Relaxed surfaces of ScMoGa6 (Cmmm)

Miller indices refer to the conventional cell with roughly a = 5.4 Å, b = 8.7 Å, c = 5.4 Å. A slab's termination, or an adsorbate's site, needn't be the most stable one. Unless it was free, the lattice is the bulk crystal's, which may come from another functional.

A (110) slab (12 Ga, 2 Mo and 2 Sc atoms), relaxed in RPBE with the first 8 atoms held:
16
Lattice="5.2177 0 0 0 5.505 0 0 0 21.8887" pbc="T T F"
Sc 2.869 0 9.78
Ga 0.26 1.392 9.78
Ga 2.869 2.753 9.78
Ga 0.26 4.113 9.78
Ga 4.303 0 12.109
Ga 1.695 1.392 12.109
Mo 4.303 2.753 12.109
Ga 1.695 4.113 12.109
Ga 1.239 0 7.197
Ga 3.992 1.458 7.366
Ga 3.992 4.047 7.366
Mo 1.436 2.753 7.716
Ga 3.208 1.408 14.431
Ga 3.208 4.097 14.431
Sc 0.578 0 14.515
Ga 0.468 2.753 14.83

A (110) slab (12 Ga, 2 Mo and 2 Sc atoms), relaxed in RPBE with the first 8 atoms held:
16
Lattice="5.2177 0 0 0 5.505 0 0 0 21.8887" pbc="T T F"
Ga 1.239 0 5.947
Ga 3.992 1.458 6.116
Ga 3.992 4.047 6.116
Mo 1.436 2.753 6.466
Sc 2.869 0 8.53
Ga 0.26 1.392 8.53
Ga 2.869 2.753 8.53
Ga 0.26 4.113 8.53
Mo 4.223 2.753 10.746
Ga 4.222 0 10.991
Ga 1.603 1.414 10.962
Ga 1.603 4.091 10.962
Ga 3.173 1.426 13.236
Ga 3.173 4.079 13.236
Sc 0.541 0 13.349
Ga 0.35 2.753 13.666

A (110) slab (12 Ga, 2 Mo and 2 Sc atoms), relaxed in RPBE with the first 8 atoms held:
16
Lattice="5.2177 0 0 0 5.505 0 0 0 21.8887" pbc="T T F"
Ga 0.468 2.753 5.809
Sc 0.578 0 6.123
Ga 3.208 1.408 6.207
Ga 3.208 4.097 6.207
Ga 4.303 0 8.53
Ga 1.695 1.392 8.53
Mo 4.303 2.753 8.53
Ga 1.695 4.113 8.53
Ga 3.027 2.753 10.794
Ga 0.303 1.383 10.891
Ga 0.303 4.122 10.891
Sc 2.881 0 11.07
Mo 1.565 2.753 12.891
Ga 4.087 1.471 13.324
Ga 4.087 4.034 13.324
Ga 1.265 0 13.515

A (110) slab with CO added as an adsorbate (1 C, 12 Ga, 2 Mo, 1 O and 2 Sc atoms), relaxed in RPBE with the first 8 atoms held:
18
Lattice="5.2177 0 0 0 5.505 0 0 0 21.8887" pbc="T T F"
Ga 0.468 2.753 5.809
Sc 0.578 0 6.123
Ga 3.208 1.408 6.207
Ga 3.208 4.097 6.207
Ga 4.303 0 8.53
Ga 1.695 1.392 8.53
Mo 4.303 2.753 8.53
Ga 1.695 4.113 8.53
Ga 2.987 2.756 10.816
Ga 0.307 1.391 10.874
Ga 0.307 4.119 10.874
Sc 2.888 0.004 11.021
Mo 1.558 2.757 13.082
Ga 4.102 1.46 13.247
Ga 4.1 4.054 13.248
Ga 1.254 0.005 13.456
C 1.668 2.759 15.085
O 1.73 2.761 16.252
